Relaxed point defects in LaCuO3 (R-3c)

Each is one defect in a periodic cell, named by the atoms that it adds and removes. Nearby atoms may have rearranged, and its site needn't be the most stable one. Unless it was free, the lattice is the bulk crystal's, which may come from another functional.

One O vacancy (Cu16La16O47), relaxed in r2SCAN:
79
Lattice="-5.4951 3.1726 8.7833 -5.4951 -3.1726 -8.7833 0 0 26.3498" pbc="T T T"
O -6.695 -2.117 -3.302
O -5.216 -1.614 -1.067
La -2.759 -1.569 -1.091
La -5.516 -3.158 1.1
O -3.944 -0.535 1.076
O -9.391 -0.467 1.18
O -6.698 -0.925 1.299
Cu -8.235 -1.533 2.248
O -4.261 -2.144 3.286
La -5.369 0 3.294
O -2.517 0 3.294
La -0.057 0 3.294
Cu -8.235 1.533 4.34
Cu -5.496 -3.169 4.397
O -6.698 0.926 5.288
O -9.391 0.467 5.408
O -5.734 -1.625 5.535
O -3.944 0.535 5.512
Cu -5.494 -0.008 6.572
O -4.268 -1.02 7.706
O -1.517 -0.551 7.676
O -7.021 -0.514 7.673
O -5.216 1.614 7.655
La -2.759 1.569 7.679
Cu -8.243 -1.568 8.785
Cu -2.747 -1.585 8.78
O -3 -0.045 9.846
O -6.723 -2.114 9.882
O -8.555 0.008 9.869
La -5.465 -0.014 9.878
O -6.695 2.117 9.889
Cu -8.231 1.575 10.969
O -5.213 -1.591 12.089
La -2.745 -1.569 12.073
O -7.011 0.535 12.075
O -4.23 1.122 12.09
O -1.576 0.654 12.164
Cu -5.486 0.006 13.177
O -6.726 -1.044 14.272
O -9.468 -0.567 14.262
O -3.979 -0.559 14.275
La -8.241 1.56 14.283
O -5.799 1.574 14.282
La -2.727 1.518 14.362
Cu -5.483 3.163 15.355
O -4.272 -2.117 16.47
La -10.948 0 16.469
O -7.974 0 16.469
La -5.523 0 16.469
O -2.441 0 16.469
O -4.272 2.117 16.467
Cu -5.483 -3.163 17.582
La -2.727 -1.518 18.575
La -8.241 -1.559 18.654
O -5.799 -1.574 18.656
O -9.469 0.567 18.675
O -3.979 0.559 18.662
O -6.726 1.044 18.665
Cu -5.487 -0.006 19.76
O -4.23 -1.122 20.848
O -1.576 -0.653 20.773
O -5.213 1.592 20.848
O -7.011 -0.535 20.862
La -2.745 1.569 20.865
Cu -8.231 -1.574 21.969
O -8.555 -0.008 23.068
La -5.465 0.014 23.059
O -3 0.046 23.092
O -6.723 2.114 23.056
Cu -8.243 1.568 24.152
Cu -2.747 1.585 24.157
O -4.268 1.021 25.231
O -7.021 0.515 25.264
O -1.517 0.552 25.261
Cu -5.494 0.009 26.366
O -5.734 1.626 27.402
Cu -5.496 3.169 28.54
O -4.261 2.144 29.652
La -5.516 3.159 31.837
